Relaxed structures: R-3c AlF3(10-14) on P-31m Li2ZrF6(10-10)

2 cells of AlF3(10-14) on 3 of Li2ZrF6(10-10), with [1-210] along [1-210]; the film is strained by +2.3% and −0.1% in the plane and −0.8% along its normal. The learned potential PET-MAD placed the film on the substrate, for up to three pairs of terminations. DFT then relaxed up to 6 Å on each side of the interface, with the rest of the substrate held and the rest of the film rigid, and the same atoms of each slab alone.

The interface (32 Al, 186 F, 30 Li and 15 Zr atoms), relaxed in r2SCAN+rVV10:
263
Lattice="0 4.9053 0 -13.8316 0 0 0 0 56" pbc="T T F"
F -12.611 0.965 7.058
F -8 0.965 7.058
F -3.39 0.965 7.058
F -10.45 3.938 7.057
F -5.839 3.938 7.057
F -1.228 3.938 7.057
Li -9.222 2.456 7.221
Li -4.612 2.456 7.221
Li -0.001 2.456 7.221
Zr -11.528 0.001 8.45
Zr -6.917 0.001 8.45
Zr -2.307 0.001 8.45
F -10.293 1.601 8.479
F -5.682 1.601 8.479
F -1.072 1.601 8.479
F -12.763 3.304 8.482
F -8.152 3.304 8.482
F -3.542 3.304 8.482
F -12.707 0.809 9.891
F -8.097 0.809 9.891
F -3.486 0.809 9.891
Li -9.222 2.457 9.949
Li -4.611 2.457 9.949
Li 0 2.457 9.949
F -10.348 4.094 9.891
F -5.737 4.094 9.891
F -1.127 4.094 9.891
Li -9.222 0 11.332
Li -4.612 0 11.332
Li -0.001 0 11.332
F -10.343 1.637 11.339
F -5.732 1.637 11.339
F -1.122 1.637 11.339
F -12.71 3.268 11.338
F -8.1 3.268 11.338
F -3.489 3.268 11.338
F -12.717 0.816 12.764
F -8.106 0.816 12.764
F -3.496 0.816 12.764
Zr -11.526 2.453 12.764
Zr -6.916 2.453 12.764
Zr -2.305 2.453 12.764
F -10.336 4.089 12.764
F -5.725 4.089 12.764
F -1.115 4.089 12.764
Li -9.221 0 14.179
Li -4.61 0 14.179
Li 0 0 14.179
F -10.336 1.635 14.181
F -5.725 1.635 14.181
F -1.115 1.635 14.181
F -12.717 3.271 14.181
F -8.106 3.271 14.181
F -3.496 3.271 14.181
F -12.717 0.818 15.594
F -8.106 0.818 15.594
F -3.496 0.818 15.594
Li -9.221 2.453 15.596
Li -4.61 2.453 15.596
Li 0 2.453 15.596
F -10.336 4.087 15.594
F -5.725 4.087 15.594
F -1.115 4.087 15.594
Zr -11.526 0 17.012
Zr -6.916 0 17.012
Zr -2.305 0 17.012
F -10.336 1.636 17.012
F -5.725 1.636 17.012
F -1.115 1.636 17.012
F -12.717 3.269 17.012
F -8.106 3.269 17.012
F -3.496 3.269 17.012
F -12.717 0.818 18.429
F -8.106 0.818 18.429
F -3.496 0.818 18.429
Li -9.221 2.453 18.428
Li -4.61 2.453 18.428
Li 0 2.453 18.428
F -10.336 4.087 18.429
F -5.725 4.087 18.429
F -1.115 4.087 18.429
Li -9.221 0 19.844
Li -4.61 0 19.844
Li 0 0 19.844
F -10.336 1.635 19.843
F -5.725 1.635 19.843
F -1.115 1.635 19.843
F -12.717 3.271 19.843
F -8.106 3.271 19.843
F -3.496 3.271 19.843
F -12.717 0.816 21.26
F -8.106 0.816 21.26
F -3.496 0.816 21.26
Zr -11.526 2.453 21.26
Zr -6.916 2.453 21.26
Zr -2.305 2.453 21.26
F -10.336 4.089 21.26
F -5.725 4.089 21.26
F -1.115 4.089 21.26
Li -9.202 0.049 22.671
Li -4.606 0.026 22.707
Li -0.004 0.031 22.704
F -10.325 1.669 22.666
F -5.684 1.691 22.684
F -1.152 1.653 22.714
F -12.747 3.28 22.655
F -8.075 3.33 22.654
F -3.444 3.289 22.717
F -8.058 0.957 24.03
Li -9.188 2.554 24.035
F -10.3 4.165 24.046
F -12.749 0.865 24.077
Li -0.005 2.483 24.107
F -5.649 4.22 24.147
Li -4.533 2.561 24.213
F -1.174 4.161 24.336
F -3.444 0.9 24.501
F -10.329 1.757 25.409
F -12.645 3.326 25.427
Zr -11.477 0.092 25.485
Zr -6.876 0.224 25.507
F -8.014 3.439 25.501
F -5.696 1.873 25.562
F -1.082 1.687 25.699
F -3.504 3.4 25.811
Zr -2.208 0.032 25.853
Li -9.216 2.601 26.695
F -8.125 0.991 26.835
Li -13.605 2.555 26.796
F -12.67 0.819 26.903
F -10.302 4.219 26.855
F -5.712 4.513 27.009
Li -4.829 2.905 27.117
F -1.025 3.965 27.088
F -2.853 0.822 27.849
F -6.251 2.233 28.176
F -10.035 2.142 28.256
F -12.813 2.85 28.407
F -3.552 3.083 28.611
Al -2.964 1.708 29.444
F -1.124 1.998 29.409
F -4.695 1.164 29.791
Al -9.869 1.716 29.832
Al -6.322 1.858 29.788
Al -13.22 1.955 29.762
F -8.118 2.146 29.836
F -11.6 1.191 29.884
F -9.456 0.217 30.64
F -2.534 0.321 30.587
F -5.984 3.303 30.694
F -12.898 3.326 30.793
F -6.687 0.749 31.139
F -13.606 0.833 31.137
F -3.06 2.767 31.06
F -10.158 2.813 31.178
Al -2.794 4.235 32.069
F -7.998 3.784 32.202
F -1.054 3.816 32.184
Al -13.19 4.327 32.211
Al -9.726 4.257 32.205
Al -6.246 4.264 32.192
F -4.53 4.706 32.16
F -11.439 4.782 32.224
F -9.324 0.84 33.149
F -2.434 0.786 33.16
F -5.886 2.805 33.169
F -12.772 2.858 33.207
F -6.524 0.372 33.646
F -3.062 3.241 33.598
F -13.449 0.395 33.665
F -9.99 3.279 33.67
F -7.861 2.308 34.644
F -0.946 2.308 34.644
F -11.318 1.347 34.653
F -4.402 1.347 34.653
Al -13.049 1.825 34.653
Al -9.59 1.825 34.654
Al -6.133 1.825 34.653
Al -2.674 1.825 34.654
F -9.188 0.362 35.646
F -2.272 0.362 35.646
F -12.658 3.281 35.647
F -5.742 3.281 35.647
F -13.308 0.833 36.134
F -6.393 0.833 36.134
F -9.848 2.824 36.131
F -2.932 2.824 36.131
F -7.718 3.8 37.127
F -0.802 3.8 37.127
Al -12.905 4.278 37.128
Al -9.449 4.277 37.127
Al -5.989 4.278 37.128
Al -2.533 4.277 37.127
F -11.177 4.761 37.118
F -4.261 4.761 37.118
F -9.058 0.829 38.121
F -2.142 0.829 38.121
F -12.504 2.814 38.12
F -5.588 2.814 38.12
F -13.163 0.372 38.605
F -6.247 0.372 38.605
F -9.708 3.286 38.608
F -2.792 3.286 38.608
F -11.033 1.347 39.601
F -4.117 1.347 39.601
Al -12.764 1.825 39.601
Al -9.305 1.825 39.602
Al -5.849 1.825 39.601
Al -2.389 1.825 39.602
F -7.576 2.308 39.592
F -0.661 2.308 39.592
F -8.903 0.362 40.594
F -1.987 0.362 40.594
F -12.373 3.281 40.595
F -5.457 3.281 40.595
F -13.023 0.833 41.082
F -6.108 0.833 41.082
F -9.563 2.824 41.079
F -2.647 2.824 41.079
F -7.433 3.8 42.075
F -0.517 3.8 42.075
Al -12.62 4.278 42.076
Al -9.164 4.277 42.075
Al -5.704 4.278 42.076
Al -2.248 4.277 42.075
F -10.892 4.761 42.066
F -3.976 4.761 42.066
F -8.754 0.824 43.08
F -1.838 0.824 43.08
F -12.228 2.82 43.07
F -5.312 2.82 43.07
F -12.87 0.34 43.582
F -5.954 0.34 43.582
F -9.431 3.307 43.581
F -2.515 3.307 43.581
F -10.754 1.339 44.523
F -3.839 1.339 44.523
F -7.301 2.31 44.525
F -0.385 2.31 44.525
Al -12.49 1.812 44.557
Al -9.031 1.835 44.561
Al -5.575 1.812 44.557
Al -2.115 1.835 44.561
F -8.581 0.437 45.583
F -1.665 0.437 45.583
F -12.043 3.223 45.56
F -5.127 3.223 45.56
F -12.751 0.881 46.102
F -5.835 0.881 46.102
F -9.292 2.769 46.109
F -2.376 2.769 46.109
F -7.162 3.797 46.83
F -0.246 3.797 46.83
F -10.622 4.757 46.828
F -3.707 4.757 46.828
Al -12.349 4.262 46.956
Al -8.893 4.287 46.974
Al -5.434 4.262 46.956
Al -1.977 4.287 46.974
F -12.204 3.762 48.511
F -5.289 3.762 48.511
F -8.758 4.735 48.555
F -1.842 4.735 48.555

The strained slab of R-3c AlF3(10-14) alone (32 Al and 96 F atoms), relaxed in r2SCAN+rVV10:
128
Lattice="0 4.9053 0 -13.8316 0 0 0 0 33.6" pbc="T T F"
F -13.495 1.611 6.732
F -6.583 1.607 6.734
F -10.039 3.079 6.732
F -3.124 3.079 6.734
Al -13.285 2.303 8.204
Al -6.37 2.302 8.204
Al -9.827 2.386 8.204
Al -2.911 2.385 8.205
F -11.547 1.859 8.315
F -4.632 1.86 8.315
F -8.089 2.83 8.314
F -1.173 2.829 8.316
F -2.507 0.851 9.049
F -12.882 3.837 9.05
F -5.969 3.838 9.048
F -9.422 0.854 9.051
F -13.583 1.29 9.624
F -6.664 1.289 9.623
F -10.126 3.396 9.624
F -3.212 3.396 9.625
F -11.416 0.369 10.624
F -4.501 0.373 10.622
F -7.957 4.312 10.621
F -1.043 4.314 10.624
Al -13.138 4.772 10.597
Al -9.679 4.818 10.597
Al -6.221 4.771 10.597
Al -2.765 4.819 10.596
F -9.291 1.375 11.567
F -2.376 1.374 11.567
F -12.747 3.31 11.565
F -5.83 3.308 11.564
F -13.392 0.869 12.089
F -6.477 0.871 12.087
F -9.937 3.817 12.088
F -3.02 3.815 12.085
F -11.275 1.865 13.068
F -4.359 1.865 13.068
Al -13.006 2.343 13.068
Al -9.546 2.343 13.069
Al -6.09 2.343 13.068
Al -2.63 2.343 13.069
F -7.818 2.826 13.059
F -0.902 2.826 13.059
F -9.145 0.88 14.061
F -2.229 0.88 14.061
F -12.614 3.8 14.062
F -5.699 3.8 14.062
F -13.265 1.352 14.549
F -6.349 1.352 14.549
F -9.804 3.343 14.546
F -2.888 3.343 14.546
F -11.133 0.374 15.533
F -4.217 0.374 15.533
F -7.674 4.318 15.542
F -0.758 4.318 15.542
Al -12.861 4.796 15.543
Al -9.405 4.796 15.542
Al -5.946 4.796 15.543
Al -2.49 4.796 15.542
F -9.014 1.347 16.536
F -2.098 1.347 16.536
F -12.46 3.333 16.535
F -5.544 3.333 16.535
F -13.119 0.89 17.02
F -6.203 0.89 17.02
F -9.664 3.804 17.023
F -2.749 3.804 17.023
F -10.99 1.865 18.016
F -4.074 1.865 18.016
Al -12.721 2.343 18.016
Al -9.261 2.343 18.017
Al -5.805 2.343 18.016
Al -2.345 2.343 18.017
F -7.533 2.826 18.007
F -0.617 2.826 18.007
F -8.86 0.88 19.009
F -1.944 0.88 19.009
F -12.329 3.8 19.01
F -5.414 3.8 19.01
F -12.98 1.352 19.497
F -6.064 1.352 19.497
F -9.519 3.343 19.494
F -2.603 3.343 19.494
F -10.848 0.374 20.481
F -3.932 0.374 20.481
F -7.389 4.318 20.49
F -0.473 4.318 20.49
Al -12.577 4.796 20.491
Al -9.12 4.796 20.49
Al -5.661 4.796 20.491
Al -2.205 4.796 20.49
F -8.711 1.343 21.495
F -1.795 1.343 21.495
F -12.184 3.338 21.485
F -5.268 3.338 21.485
F -12.826 0.859 21.996
F -5.911 0.859 21.996
F -9.388 3.825 21.996
F -2.472 3.825 21.996
F -10.711 1.857 22.938
F -3.795 1.857 22.938
F -7.258 2.828 22.94
F -0.342 2.828 22.94
Al -12.447 2.331 22.972
Al -5.531 2.331 22.972
Al -8.988 2.353 22.976
Al -2.072 2.353 22.976
F -8.538 0.956 23.997
F -1.622 0.956 23.997
F -12 3.741 23.975
F -5.084 3.741 23.975
F -12.707 1.4 24.517
F -5.792 1.4 24.517
F -9.248 3.288 24.523
F -2.332 3.288 24.523
F -10.579 0.37 25.243
F -3.663 0.37 25.243
F -7.118 4.316 25.245
F -0.203 4.316 25.245
Al -12.306 4.781 25.37
Al -8.849 4.806 25.388
Al -5.39 4.781 25.37
Al -1.933 4.806 25.388
F -12.161 4.28 26.926
F -5.245 4.28 26.926
F -8.715 0.348 26.97
F -1.799 0.348 26.97
